Relaxed structures: amorphous SiO2/HfO2 with an oxide layer of 75% Be and 25% Nb

Each slab has the added oxide between SiO2 below and HfO2 above. Learned potentials melted, quenched and relaxed it. DFT then relaxed only its middle, for up to 12 steps.

A slab (Be6Hf24Nb2O107Si24), relaxed in r2SCAN:
163
Lattice="10.5 0 0 0 10.5 0 0 0 28" pbc="T T F"
O 7.79 6.24 5.194
O 4.939 6.402 5.246
O 10.41 6.859 5.184
O 6.233 4.165 5.419
O 9.533 4.225 5.524
O 2.525 7.428 5.569
O 0.733 9.463 5.555
O 2.498 0.951 5.734
Si 6.339 5.727 5.749
O 10.414 1.648 5.841
O 7.831 2.153 5.816
Si 9.263 5.832 5.777
Si 0.988 7.881 5.904
O 5.089 1.95 5.978
Si 1.001 0.464 6.182
Si 9.294 2.764 6.25
Si 6.422 2.822 6.287
Si 3.802 6.824 6.361
Si 3.625 1.691 6.646
O 2.949 3.075 7.132
O 4.55 7.909 7.326
O 3.467 5.588 7.394
O 6.349 5.993 7.356
O 9.305 6.053 7.401
O 0.857 7.606 7.507
O 1.061 4.887 7.744
O 0.977 0.293 7.788
O 7.126 8.416 7.831
O 3.947 0.714 7.879
O 9.174 3.035 7.874
O 6.599 3.22 7.874
Si 2.572 4.368 8.007
Si 0.24 6.236 8.137
Si 5.906 7.375 8.061
O 9.079 9.995 8.519
O 6.504 0.295 8.624
Si 7.565 9.588 8.85
Si 7.905 3.385 8.851
Si 0.046 10.419 9.036
Si 4.953 0.481 9.139
O 2.736 4.104 9.563
O 7.87 4.801 9.647
O 0.208 6.423 9.687
O 5.591 7.218 9.693
O 4.687 9.601 10.004
O 8.116 2.311 10.077
O 0.785 9.405 10.099
O 0.03 1.135 10.157
O 4.725 1.637 10.262
O 7.286 9.08 10.376
Si 5.757 8.624 10.704
Be 5.326 6.097 10.855
Be 0.236 5.745 10.967
Si 2.853 4.52 11.132
Si 0.941 0.169 11.164
O 2.441 0.693 11.176
O 4.026 5.583 11.248
Si 7.965 5.012 11.264
Si 3.696 1.624 11.541
Si 8.617 2.399 11.647
O 6.729 6.001 11.604
O 1.403 5.031 11.747
O 9.404 5.564 11.742
O 3.235 3.131 11.869
O 10.051 3.025 12.148
O 7.627 3.663 12.125
O 5.581 8.115 12.198
O 8.389 0.98 12.367
O 0.315 10.438 12.606
Be 6.566 7.058 12.724
O 4.337 0.951 12.859
Si 9.348 0.046 13.333
Nb -0.001 4.455 13.465
O 8.713 9.071 13.494
O 6.941 6.647 14.149
O 9.137 5.47 14.274
Si 4.304 1.425 14.411
Be 7.597 5.231 14.461
O 1.555 5.465 14.497
O 3.209 2.636 14.566
O 4.407 5.509 14.729
O 9.555 0.721 14.771
O 5.773 1.898 14.81
O 10.486 3.239 14.767
O 0.224 7.766 14.839
O 3.05 7.755 15.007
Hf 8.688 7.88 15.071
Si 1.61 7.036 15.178
Hf 5.066 7.329 15.286
O 3.78 0.25 15.446
O 6.985 4.275 15.447
O 6.719 8.774 15.378
Be 5.92 3.189 15.548
Hf 3.189 4.268 15.57
Hf 9.513 1.981 16.299
O 4.816 3.485 16.691
O 1.511 6.602 16.778
O 8.797 8.972 16.839
O 7.846 1.228 16.894
O 1.632 3.883 16.936
O 5.671 6.334 16.894
O 8.795 6.398 16.874
O 4.87 8.723 16.993
Hf 6.914 10.006 16.99
O 9.031 3.851 17.054
O 1.762 9.465 17.262
Nb 3.576 10.218 17.268
Hf 7.239 5.003 17.402
Hf 0.036 5.169 17.443
O 0.322 1.242 17.671
O 5.367 0.658 17.787
Be 0.499 10.194 17.921
O 3.085 1.313 18.166
Hf 5.006 2.565 18.526
Hf 1.659 2.704 18.599
Hf 5.226 7.467 18.641
Hf 1.836 7.743 18.585
Hf 8.778 7.784 18.556
O 3.457 6.614 18.69
O 6.63 3.744 18.821
O 0.024 6.659 18.82
O 6.992 9.069 18.836
O 7.142 6.49 18.878
O 10.455 9.229 19.006
O 3.421 3.681 19.072
O 0.189 4.005 19.06
O 3.527 9.142 19.051
O 1.716 2.673 20.683
O 5.214 2.672 20.683
O 8.715 2.672 20.684
O 1.713 7.922 20.684
O 5.215 7.923 20.686
O 8.715 7.923 20.686
O 1.718 5.198 20.876
O 5.215 5.197 20.88
O 8.716 5.196 20.883
O 1.716 10.448 20.879
O 5.218 10.447 20.879
O 8.715 10.447 20.884
Hf 3.466 4.083 21.168
Hf 6.964 4.084 21.168
Hf 10.467 4.084 21.167
Hf 3.466 9.335 21.168
Hf 6.965 9.333 21.173
Hf 10.466 9.333 21.171
Hf 1.717 1.42 22.266
Hf 5.216 1.418 22.267
Hf 8.716 1.419 22.268
Hf 1.717 6.668 22.266
Hf 5.215 6.668 22.269
Hf 8.717 6.668 22.269
O 3.465 2.712 22.639
O 6.962 2.71 22.639
O 10.466 2.71 22.637
O 3.462 7.962 22.638
O 6.965 7.961 22.644
O 10.466 7.958 22.641
O 3.467 0.271 22.693
O 6.965 0.271 22.698
O 10.466 0.271 22.693
O 3.466 5.521 22.695
O 6.964 5.522 22.693
O 10.469 5.519 22.692

A slab (Be6Hf24Nb2O107Si24), relaxed in r2SCAN:
163
Lattice="10.5 0 0 0 10.5 0 0 0 28" pbc="T T F"
O 7.074 5.351 5.211
O 8.519 3.264 5.282
O 4.987 6.878 5.371
O 9.658 9.838 5.403
O 0.181 1.954 5.551
O 5.812 2.971 5.65
O 0.359 4.674 5.563
O 2.232 6.563 5.641
O 10.15 7.222 5.574
O 3.707 4.437 5.686
O 7.643 7.976 5.652
Si 7.146 3.866 5.88
Si 6.57 6.749 5.862
Si 9.993 3.36 5.974
Si 3.713 6.039 6.034
Si 0.732 6.16 6.143
Si 9.18 8.419 6.079
Si 0.029 0.477 6.202
O 3.584 1.677 6.294
Si 4.358 3.107 6.383
O 1.559 10.446 6.411
Si 2.772 0.63 7.253
O 7.267 3.893 7.505
O 6.54 6.491 7.45
O 9.779 0.637 7.647
O 9.819 3.483 7.585
O 3.912 6.239 7.638
O 9.44 8.628 7.698
O 0.684 6.24 7.773
O 3.672 9.899 7.854
O 4.418 3.445 7.954
O 2.139 1.494 8.481
Si 8.556 4.02 8.459
Si 5.299 6.483 8.462
Si 9.726 9.904 8.723
O 8.817 5.601 8.782
O 5.089 7.959 9.144
Si 10.364 6.091 9.161
Si 4.066 9.211 9.283
Si 4.918 3.727 9.439
O 0.709 10.096 9.364
O 5.533 5.244 9.485
Si 1.33 1.068 9.83
O 5.931 2.461 9.776
O 8.569 3.324 9.915
O 10.055 7.402 10.045
O 8.8 9.69 10.025
O 4.751 10.48 9.999
O 0.936 5.235 10.072
O 2.814 8.69 10.223
O 0.291 2.155 10.346
O 3.715 3.533 10.465
Si 5.474 1.218 10.691
Si 9.448 8.53 11.015
Si 9.577 2.93 11.149
O 2.117 0.497 11.159
Si 1.846 9.396 11.344
O 6.584 0.536 11.625
Si 1.205 4.881 11.655
O 0.302 9.073 11.742
O 4.573 1.811 11.978
O 10.234 4.206 11.971
O 8.333 8.074 12.051
O 8.782 2.04 12.189
Si 3.866 3.408 12.175
O 5.035 4.632 12.242
O 2.258 3.831 12.292
O 1.773 6.323 12.318
Be 7.585 1.252 12.526
O 2.466 8.825 12.816
Be 5.484 0.868 12.999
O 6.616 6.717 13.541
Si 2.229 7.263 13.565
Si 7.896 7.753 13.599
Be 3.822 9.06 13.675
O 4.818 10.164 13.761
O 6.755 1.339 13.879
O 4.095 3.177 13.895
Nb 5.799 5.058 13.907
O 7.221 4.021 14.339
O 7.373 9.109 14.302
O 9.113 7.119 14.373
O 3.667 7.641 14.351
O 10.021 1.83 14.723
O 1.291 6.79 14.773
Be 10.263 6.627 15.124
Hf 8.29 2.415 15.191
O 4.603 5.426 15.306
Nb 6.196 10.274 15.333
Be 0.626 1.096 15.442
O 2.14 1.514 15.777
Hf 3.679 2.887 15.792
O 7.489 0.775 16.182
O 4.838 0.877 16.238
Be 1.508 5.797 16.296
O 0.315 10.314 16.283
O 2.244 4.292 16.411
O 5.656 8.745 16.447
O 10.38 5.912 16.472
Hf 4.287 7.121 16.463
O 5.497 3.283 16.777
O 8.831 3.361 16.82
O 2.706 9.268 17.057
O 2.486 6.617 17.246
O 5.967 6.344 17.352
Hf 2.267 0.681 17.684
Hf 9.822 9.574 17.744
O 3.458 2.373 17.935
O 8.297 7.998 17.928
O 9.037 0.757 18.192
Hf 5.598 1.317 18.188
Hf 6.016 4.506 18.226
Hf 9.503 6.314 18.236
O 0.84 2.398 18.329
Hf 2.196 3.922 18.401
O 0.322 7.808 18.448
Hf 6.264 8.259 18.457
Hf 9.22 2.607 18.582
O 4.321 7.819 18.57
Hf 2.313 8.216 18.633
O 6.718 10.191 18.57
O 7.062 2.692 18.741
O 4.019 0.149 18.926
O 4.118 4.773 18.924
O 0.517 5.032 18.941
O 7.856 5.235 18.907
O 0.951 10.147 18.912
O 2.367 1.36 20.53
O 5.872 1.357 20.529
O 9.37 1.36 20.533
O 2.367 6.611 20.531
O 5.872 6.607 20.527
O 9.373 6.608 20.527
O 2.371 4.081 20.726
O 5.87 4.08 20.72
O 9.371 4.08 20.728
O 2.369 9.332 20.728
O 5.871 9.329 20.723
O 9.37 9.331 20.723
Hf 0.621 5.196 21.015
Hf 4.121 5.195 21.011
Hf 7.621 5.194 21.009
Hf 0.619 10.447 21.015
Hf 4.121 10.444 21.012
Hf 7.621 10.446 21.014
Hf 2.37 2.608 22.115
Hf 5.87 2.609 22.112
Hf 9.37 2.608 22.119
Hf 2.369 7.859 22.116
Hf 5.871 7.857 22.112
Hf 9.37 7.858 22.113
O 0.62 1.314 22.49
O 4.12 1.312 22.484
O 7.621 1.314 22.489
O 0.621 3.757 22.542
O 4.121 3.754 22.538
O 7.617 3.756 22.54
O 0.618 6.563 22.489
O 4.122 6.561 22.485
O 7.622 6.563 22.482
O 0.617 9.006 22.54
O 4.121 9.003 22.539
O 7.619 9.005 22.54

A slab (Be6Hf24Nb2O107Si24), relaxed in r2SCAN:
163
Lattice="10.5 0 0 0 10.5 0 0 0 28" pbc="T T F"
O 1.726 0.815 5.235
O 8.563 4.352 5.289
O 4.494 1.259 5.434
O 8.873 7.211 5.368
O 9.904 9.843 5.356
O 7.326 1.817 5.559
O 9.898 2.016 5.593
O 2.766 3.223 5.616
O 5.592 3.574 5.84
Si 0.227 0.651 5.897
Si 2.967 1.622 5.927
Si 8.208 5.837 5.944
O 6.58 5.995 5.897
Si 8.563 2.838 5.974
Si 5.797 2.002 6.102
O 1.761 5.754 6.121
Si 9.53 8.482 6.184
Si 2.728 4.519 6.57
Si 5.654 4.928 6.705
O 0.451 7.987 6.738
O 4.114 5.325 6.831
Si 1.43 6.865 7.272
O 8.553 8.902 7.397
O 0.432 0.506 7.513
O 2.876 1.287 7.521
O 8.64 5.703 7.515
O 8.455 3.114 7.588
O 5.712 1.647 7.673
O 2.737 7.598 7.902
O 2.188 3.916 7.985
O 6.353 4.644 8.152
Si 7.969 4.474 8.362
Si 1.719 0.686 8.496
O 0.811 6.047 8.524
O 6.681 10.021 8.815
Si 8.082 9.222 8.894
Si 5.794 0.822 9.016
O 2.033 9.744 9.13
Si 1.571 4.792 9.199
Si 2.734 8.332 9.354
O 8.207 7.73 9.566
O 4.334 0.423 9.686
O 1.456 1.674 9.724
O 4.32 8.257 9.707
O 8.104 5.02 9.905
O 8.918 10.125 9.94
O 0.417 4.014 9.995
O 2.813 5.212 10.173
O 6.3 1.39 10.492
Si 7.839 6.518 10.561
O 1.966 7.558 10.597
Si 0.495 2.551 10.674
O 9.523 1.942 10.815
O 6.304 6.934 10.911
Si 5.069 7.936 11.094
Si 5.036 0.498 11.165
Si 9.319 0.389 11.326
Si 2.727 6.333 11.364
O 5.357 9.459 11.741
O 0.144 10.265 11.916
O 8.569 6.445 12.032
O 4.075 7.005 11.98
O 1.157 2.73 12.123
O 4.477 1.398 12.362
O 8.143 0.529 12.473
O 2.221 5.452 12.636
O 2.794 9.785 12.675
Be 5.2 2.699 12.785
Be 1.381 10.351 12.815
O 4.574 3.985 13.382
Si 1.164 2.389 13.699
O 6.432 2.397 13.683
Si 3.087 4.633 13.739
Si 7.347 0.978 13.804
Nb 8.086 6.189 13.881
O 6.303 6.513 13.942
Hf 4.197 10.155 13.949
O 1.288 0.86 14.024
O 6.268 10.377 14.198
O 2.411 3.272 14.269
O 10.452 3.145 14.512
O 8.258 4.481 14.533
O 4.178 8.463 14.849
O 8.373 1.513 14.995
Be 8.924 3.097 14.979
O 3.257 5.574 15.037
O 8.756 7.468 15.051
O 4.096 1.171 15.412
Hf 5.271 3.033 15.421
Hf 4.923 6.793 15.423
Be 0.277 3.366 15.998
O 5.318 4.802 16.177
O 9.418 3.14 16.746
O 6.638 2.51 16.79
O 6.457 7.218 16.767
O 1.86 10.434 16.833
O 1.521 3.29 16.85
O 1.396 6.019 16.966
Hf 8.339 8.015 16.993
O 7.532 9.974 17.054
Hf 8.321 1.352 17.172
O 4.034 2.891 17.172
Nb 3.422 0.884 17.259
Hf 3.073 4.869 17.278
O 3.96 6.806 17.361
O 4.264 9.661 17.38
O 9.019 6.233 17.589
O 10.131 8.476 17.974
Be 8.662 4.895 18.23
Be 3.613 8.207 18.159
O 10.06 1.072 18.277
Hf 0.411 6.446 18.492
Hf 0.873 9.954 18.485
Hf 0.587 2.944 18.582
Hf 5.725 3.027 18.596
Hf 5.762 6.48 18.582
Hf 6.004 9.835 18.571
O 4.846 1.124 18.703
O 4.669 4.758 18.803
O 2.14 1.283 18.939
O 7.263 4.651 18.863
O 2.155 8.294 18.899
O 7.353 1.315 18.971
O 2.042 4.614 19.024
O 9.976 4.561 18.977
O 7.389 8.164 18.97
O 4.857 8.199 19.165
O 0.96 2.951 20.628
O 6.209 2.951 20.634
O 0.958 6.453 20.63
O 6.207 6.454 20.634
O 0.957 9.951 20.629
O 6.206 9.952 20.635
O 3.488 2.952 20.828
O 8.737 2.953 20.831
O 3.486 6.452 20.828
O 8.735 6.455 20.832
O 3.485 9.952 20.829
O 8.734 9.953 20.832
Hf 2.374 1.202 21.112
Hf 7.623 1.203 21.12
Hf 2.375 4.7 21.113
Hf 7.625 4.703 21.118
Hf 2.373 8.202 21.113
Hf 7.621 8.204 21.121
Hf 4.96 2.951 22.218
Hf 10.212 2.952 22.216
Hf 4.958 6.451 22.219
Hf 10.211 6.453 22.216
Hf 4.957 9.952 22.219
Hf 10.21 9.952 22.216
O 1.005 1.203 22.584
O 3.813 1.203 22.641
O 6.254 1.202 22.591
O 9.065 1.203 22.645
O 1.006 4.7 22.584
O 3.814 4.702 22.642
O 6.255 4.701 22.589
O 9.066 4.705 22.644
O 1.005 8.203 22.587
O 3.813 8.202 22.64
O 6.253 8.202 22.594
O 9.066 8.204 22.645

A slab (Be6Hf24Nb2O107Si24), relaxed in r2SCAN:
163
Lattice="10.5 0 0 0 10.5 0 0 0 28" pbc="T T F"
O 9.453 1.031 5.231
O 2.692 1.472 5.243
O 0.976 9.902 5.222
O 9.105 8.671 5.429
O 3.424 9.337 5.416
O 3.265 4.152 5.465
O 4.354 6.725 5.489
O 8.498 3.562 5.612
Si 9.963 10.041 5.742
Si 2.359 10.477 5.838
O 0.69 3.065 5.861
O 5.934 4.643 5.9
Si 9.647 2.476 6.025
Si 2.338 2.895 5.993
O 8.193 6.123 5.956
Si 4.397 5.188 6.103
Si 4.208 8.184 6.236
Si 7.524 4.675 6.34
O 5.645 8.907 6.514
Si 8.807 7.499 6.562
O 10.143 7.243 7.425
O 9.979 10.101 7.364
O 2.252 0.192 7.47
O 2.799 2.696 7.55
O 9.347 2.107 7.588
O 3.351 7.867 7.589
O 7.481 0.161 7.716
O 3.961 5.355 7.672
O 7.769 8.031 7.669
Si 6.704 9.219 7.699
O 7.533 4.379 7.927
Si 9.003 0.622 8.146
Si 2.952 1.328 8.414
Si 3.072 6.487 8.424
O 1.5 6.109 8.557
O 4.458 0.77 8.678
Si 10.462 6.465 8.842
O 9.636 5.098 9.158
O 6.042 9.224 9.158
Si 8.093 4.581 9.398
O 9.248 0.527 9.686
O 2.261 1.597 9.848
O 3.618 6.901 9.913
Si 5.2 10.407 9.863
O 7.257 5.711 10.143
O 7.85 3.159 10.178
O 10.237 7.355 10.206
O 6.074 1.064 10.609
O 1.855 8.673 10.795
O 4.287 9.453 10.809
Si 3.382 8.117 10.98
Si 9.561 0.574 11.244
Si 7.119 2.149 11.219
Si 0.379 8.329 11.33
Si 1.93 1.615 11.435
Be 7.234 6.253 11.454
O 0.337 1.453 11.589
O 9.857 9.541 11.645
O 8.292 1.283 11.923
O 2.211 3.057 12.146
O 2.743 0.522 12.244
O 6.396 3.067 12.379
O 3.559 7.41 12.446
O 7.461 6.597 12.798
O 0.617 7.794 12.878
O 6.53 9.022 13.292
Be 3.619 0.716 13.439
O 5.14 1.081 13.429
O 2.111 5.257 13.458
Si 2.506 3.714 13.584
Si 5.485 2.652 13.659
O 4.117 3.495 13.86
Si 7.301 7.762 13.887
Be 6.211 10.32 14.024
Nb 2.739 6.919 14.118
O 7.733 0.576 14.283
Si 10.434 8.221 14.342
O 8.857 8.124 14.354
O 3.012 8.849 14.564
Be 1.978 9.969 14.605
O 2.767 0.763 14.75
O 1.729 3.178 14.934
O 0.484 9.694 14.882
O 6.324 2.901 15.079
O 9.43 3.144 15.072
O 0.804 7.096 15.195
O 6.538 7.132 15.179
O 3.924 6.412 15.348
Nb 8.106 1.871 15.389
Be 4.252 9.168 15.421
O 5.436 10.117 15.393
Be 2.129 1.835 15.534
O 9.362 1.103 16.711
Hf 0.123 3.594 16.657
O 9.474 5.284 16.83
O 1.477 1.595 16.93
Hf 5.706 6.955 16.921
O 4.31 8.635 16.896
O 1.507 5.074 17.025
O 9.611 8.528 17.047
O 6.972 1.53 17.07
O 4.377 1.576 17.138
O 6.555 5.024 17.087
O 1.624 8.597 17.206
Hf 5.7 3.196 17.28
Hf 0.309 6.849 17.302
O 6.81 8.643 17.287
Hf 0.3 10.188 17.306
Hf 5.543 10.321 17.411
O 9.359 3.248 18.281
O 4.056 6.619 18.328
O 4.125 3.66 18.362
Hf 2.863 1.582 18.549
Hf 8.155 5.111 18.472
Hf 8.344 1.473 18.639
Hf 2.756 5.059 18.615
Hf 3.042 8.461 18.552
Hf 8.264 8.505 18.613
O 9.381 6.754 18.835
O 4.066 10.247 18.827
O 9.454 10.282 18.871
O 6.865 3.236 18.985
O 1.568 6.817 19.037
O 6.864 6.77 18.953
O 1.56 10.458 18.975
O 1.661 3.265 19.062
O 6.884 10.425 19.058
O 2.759 1.566 20.685
O 8.01 1.565 20.687
O 2.759 5.059 20.683
O 8.008 5.061 20.688
O 2.757 8.564 20.68
O 8.006 8.563 20.686
O 0.231 1.568 20.881
O 5.481 1.56 20.875
O 0.229 5.063 20.879
O 5.48 5.057 20.88
O 0.229 8.564 20.881
O 5.479 8.559 20.877
Hf 1.348 3.316 21.169
Hf 6.598 3.31 21.168
Hf 1.343 6.813 21.165
Hf 6.594 6.809 21.169
Hf 1.345 10.316 21.167
Hf 6.596 10.311 21.168
Hf 4.013 1.559 22.268
Hf 9.262 1.565 22.272
Hf 4.01 5.057 22.269
Hf 9.261 5.062 22.272
Hf 4.008 8.559 22.266
Hf 9.258 8.562 22.271
O 2.718 3.314 22.644
O 7.967 3.313 22.645
O 2.714 6.814 22.636
O 7.963 6.816 22.643
O 2.715 10.31 22.64
O 7.964 10.313 22.643
O 5.16 3.306 22.694
O 10.41 3.316 22.698
O 5.155 6.807 22.692
O 10.406 6.812 22.694
O 5.157 10.309 22.69
O 10.406 10.315 22.692

A slab (Be6Hf24Nb2O107Si24), relaxed in r2SCAN:
163
Lattice="10.5 0 0 0 10.5 0 0 0 28" pbc="T T F"
O 9.097 1.572 5.1
O 8.231 4.339 5.189
O 7.171 6.848 5.19
O 8.261 9.441 5.246
O 0.413 10.182 5.489
Si 9.341 0.075 5.751
O 3.192 10.084 5.841
Si 8.939 3.014 5.892
O 5.529 4.785 5.86
Si 7.1 5.345 5.87
Si 7.196 8.347 5.878
O 5.653 8.899 5.896
O 5.599 0.946 6.074
O 2.897 3.779 6.313
O 10.487 3.394 6.403
Si 4.717 10.113 6.461
Si 1.708 10.411 6.473
O 1.726 1.472 6.912
O 7.702 2.66 6.915
Si 4.393 4.19 6.919
Si 1.526 3.075 6.977
Si 6.295 1.896 7.212
O 9.164 0.213 7.369
O 7.541 5.536 7.43
O 7.702 8.119 7.407
O 5.116 2.912 7.615
O 1.435 9.415 7.729
O 4.487 10.1 8.07
O 4.138 5.215 8.152
O 6.744 0.899 8.404
Si 7.386 6.855 8.374
O 1.603 3.578 8.51
Si 8.28 0.438 8.689
O 5.848 6.997 8.873
Si 1.523 8.895 9.254
Si 5.071 5.636 9.414
Si 3.982 0.051 9.547
O 7.89 9.605 9.544
O 3.353 1.565 9.577
O 6.25 4.508 9.608
O 8.396 6.813 9.618
O 1.679 7.302 9.577
O 8.852 1.395 9.945
Si 2.172 2.726 9.857
O 2.783 9.593 9.985
Be 9.937 2.768 10.088
O 8.963 3.94 10.119
O 0.24 9.073 10.251
O 0.773 2.173 10.378
O 5.267 10.065 10.467
Si 7.46 4.186 10.651
Si 6.774 9.554 10.707
O 4.275 5.891 10.785
O 2.86 3.754 10.875
Si 8.025 6.884 11.204
Nb 0.764 7.479 11.338
O 7.054 2.787 11.398
O 7.006 8.136 11.445
Si 8.121 1.59 11.477
O 7.372 5.487 11.645
O 7.271 0.224 11.808
Si 3.215 5.07 11.756
O 1.831 6.002 11.839
O 9.483 6.965 11.945
O 9.278 1.854 12.549
O 1.246 8.619 12.743
Be 6.193 0.184 13.124
O 5.098 1.182 13.189
O 3.732 4.726 13.207
O 8.954 4.222 13.558
Si 9.087 2.646 14.01
O 7.768 7.045 14.11
O 6.68 9.637 14.071
Nb 9.19 5.946 14.335
Si 1.408 8.186 14.318
Be 7.77 8.58 14.31
O 0.314 6.972 14.537
Si 4.432 1.45 14.605
O 2.895 7.772 14.607
O 2.936 0.772 14.678
O 7.79 1.944 14.665
Be 4.075 4.5 14.679
O 8.928 9.348 14.974
O 10.301 2.589 15.065
O 4.462 2.991 15.212
O 0.993 9.498 15.307
Hf 7.555 0.187 15.688
O 5.322 0.718 15.793
O 4.06 5.62 15.781
Be 3.123 6.88 15.819
Si 2.193 10.495 15.871
O 9.181 5.429 16.053
Be 9.853 9.444 16.244
O 9.375 0.518 16.873
O 1.558 1.108 16.896
O 7.054 8.941 16.937
O 3.093 9.718 16.942
Hf 0.061 2.445 17.027
O 1.984 7.038 16.953
O 6.525 4.346 17.129
O 0.895 4.313 17.229
O 9.742 8.161 17.187
Hf 5.432 2.537 17.254
O 6.873 1.017 17.444
Hf 0.073 6.345 17.388
O 4.602 7.749 17.473
Hf 4.992 5.757 17.657
Hf 5.205 9.74 17.695
O 4.001 3.86 17.904
O 4.308 1.21 18.182
O 9.09 2.785 18.397
O 8.937 6.13 18.635
Hf 8.082 8.176 18.62
Hf 2.766 7.902 18.731
Hf 2.51 0.559 18.802
Hf 2.281 4.407 18.766
Hf 7.742 4.448 18.762
Hf 8.206 0.902 18.881
O 1.438 2.482 19.107
O 3.59 6.021 19.064
O 6.528 2.727 19.205
O 6.417 6.028 19.152
O 1.087 6.131 19.195
O 1.347 9.468 19.16
O 9.089 9.696 19.225
O 3.896 9.505 19.279
O 6.534 9.61 19.254
O 2.383 0.836 20.852
O 7.635 0.844 20.858
O 2.385 4.34 20.853
O 7.635 4.334 20.858
O 2.384 7.838 20.857
O 7.634 7.838 20.857
O 5.107 0.84 21.047
O 10.356 0.838 21.047
O 10.357 4.34 21.049
O 5.107 4.337 21.051
O 5.108 7.838 21.052
O 10.356 7.839 21.051
Hf 0.971 2.589 21.333
Hf 6.224 2.588 21.343
Hf 0.972 6.089 21.339
Hf 6.221 6.087 21.341
Hf 0.972 9.589 21.337
Hf 6.222 9.59 21.339
Hf 3.635 0.837 22.437
Hf 8.887 0.838 22.442
Hf 3.635 4.336 22.439
Hf 8.887 4.337 22.442
Hf 3.636 7.837 22.441
Hf 8.886 7.838 22.441
O 2.341 2.589 22.807
O 7.592 2.591 22.821
O 2.341 6.089 22.814
O 7.592 6.09 22.814
O 2.341 9.592 22.812
O 7.592 9.592 22.812
O 4.782 2.586 22.865
O 10.035 2.587 22.862
O 4.783 6.087 22.865
O 10.034 6.088 22.865
O 4.782 9.588 22.863
O 10.034 9.588 22.865

A slab (Be6Hf24Nb2O107Si24), relaxed in r2SCAN:
163
Lattice="10.5 0 0 0 10.5 0 0 0 28" pbc="T T F"
O 8.393 4.509 5.063
O 8.244 7.063 5.053
O 7.973 9.884 5.137
O 0.347 5.81 5.274
O 7.394 2.097 5.405
O 5.726 4.216 5.538
O 3.001 4.612 5.567
Si 9.213 5.822 5.589
O 9.852 1.128 5.741
Si 7.237 3.66 5.841
Si 8.248 0.815 5.913
Si 8.273 8.459 5.894
O 0.649 3.451 5.984
Si 1.443 4.853 6.077
O 4.195 2.248 6.174
Si 4.308 3.884 6.261
O 9.821 8.393 6.331
Si 0.405 1.994 6.621
O 1.873 1.411 6.872
O 1.326 9.439 7.141
O 9.158 5.789 7.216
Si 3.43 1.327 7.261
O 7.431 8.527 7.309
O 3.8 10.243 7.366
O 7.784 0.582 7.467
O 7.485 3.846 7.454
O 1.698 5.361 7.608
Si 0.031 8.687 7.734
O 4.382 4.26 7.865
O 3.086 7.684 7.928
O 10.147 2.132 8.017
Si 2.68 9.255 7.989
Si 8.338 4.94 8.312
Si 7.905 9.722 8.348
Si 1.965 6.646 8.547
O 0.535 7.417 8.604
O 3.798 1.893 8.734
O 9.495 9.501 8.678
Si 3.529 3.47 9.039
O 1.842 3.459 9.146
Si 0.204 3.106 9.22
O 9.572 4.284 9.227
O 7.368 5.818 9.278
O 2.293 9.495 9.626
O 6.991 9.977 9.616
O 2.441 6.029 9.946
O 4.399 3.802 10.362
O 0.203 2.335 10.658
Si 7.028 6.493 10.732
O 7.771 7.923 10.898
O 5.434 6.82 11.016
Si 7.553 9.505 11.055
Be 1.963 5.309 11.174
Si 2.453 9.553 11.247
O 8.923 10.144 11.505
O 3.918 8.98 11.611
O 2.17 0.585 11.687
Si 4.197 3.184 11.844
O 2.544 3.536 11.928
O 7.618 5.577 11.874
O 4.601 1.66 12.044
O 0.958 5.938 12.121
O 6.387 9.95 12.096
Si 4.604 7.578 12.193
Nb 1.141 2.113 12.29
O 1.497 8.68 12.482
Be 5.352 0.515 12.59
Be 9.204 0.483 12.656
O 3.316 6.706 12.69
O 5.136 3.991 12.9
O 10.147 3.242 13.009
Si 1.736 7.021 12.978
O 0.147 0.581 13.207
Be 8.223 5.611 13.193
O 8.137 1.473 13.347
O 5.469 7.947 13.494
Be 6.275 9.229 13.528
O 7.81 4.106 13.782
Be 0.851 9.772 13.773
Si 8.881 2.853 13.85
O 1.83 2.429 14.136
Si 6.155 4.043 14.135
O 5.456 0.076 14.184
O 8.823 6.682 14.172
O 7.656 9.403 14.394
O 1.409 6.887 14.568
O 5.945 5.442 14.837
O 2.263 10.247 14.758
O 10.415 9.174 14.966
O 6.106 2.722 15.116
Hf 7.272 0.816 15.216
Si 2.095 1.357 15.245
Nb 8.774 8.103 15.279
O 8.996 2.474 15.427
O 3.581 1.607 15.817
Hf 4.187 10.067 15.779
O 3.432 5.638 16.281
O 0.91 1.16 16.38
Hf 1.6 6.119 16.379
Hf 5.344 6.289 16.511
O 7.328 7.475 16.546
O 4.705 8.275 16.495
O 8.206 0.05 16.749
O 5.742 0.631 16.75
O 0.822 4.221 16.938
Hf 0.952 9.45 16.904
Hf 4.976 2.7 17.012
O 9.885 7.815 16.961
Hf 10.157 2.577 17.137
O 6.022 4.458 17.315
O 2.05 7.798 17.318
O 2.975 10.009 17.419
O 3.364 3.242 17.852
O 8.348 2.37 18.027
O 8.696 5.388 18.018
Hf 8.343 7.377 18.327
Hf 3.87 8.311 18.439
Hf 7 0.33 18.451
O 4.929 6.594 18.532
O 0.25 9.896 18.621
Hf 7.484 4.034 18.697
O 5.867 2.31 18.776
Hf 1.94 4.049 18.827
O 1.361 5.956 18.943
O 0.579 2.54 18.97
O 5.326 9.543 19.068
O 7.979 9.274 19.154
O 7.197 6.611 19.923
O 9.54 7.641 20.062
O 8.854 3.757 20.296
O 3.759 4.178 20.416
O 6.39 0.797 20.525
O 6.287 4.244 20.535
O 3.827 7.648 20.541
Hf 10.184 9.709 20.491
O 3.777 0.799 20.576
O 9.097 0.901 20.554
Hf 0.336 6.267 20.742
O 1.005 4.271 20.759
Hf 5.267 2.525 20.912
Hf 5.373 6.058 20.942
Hf 10.435 2.469 21.019
O 1.077 0.612 21.084
O 1.099 8.216 21.289
Hf 5.174 9.738 21.255
Hf 7.948 7.48 21.613
O 5.972 8.007 21.744
Hf 7.859 4.172 21.937
O 9.252 5.904 21.95
Hf 7.727 0.858 22.09
Hf 2.553 4.274 22.061
O 8.687 9.38 22.052
Hf 2.652 0.995 22.223
Hf 2.793 7.621 22.199
O 6.621 2.611 22.42
O 6.822 5.846 22.439
O 3.9 2.595 22.452
O 3.978 5.886 22.461
O 1.523 6.03 22.503
O 9.096 2.528 22.572
O 1.422 2.604 22.624
O 3.354 9.576 22.647
O 6.111 10.415 22.83
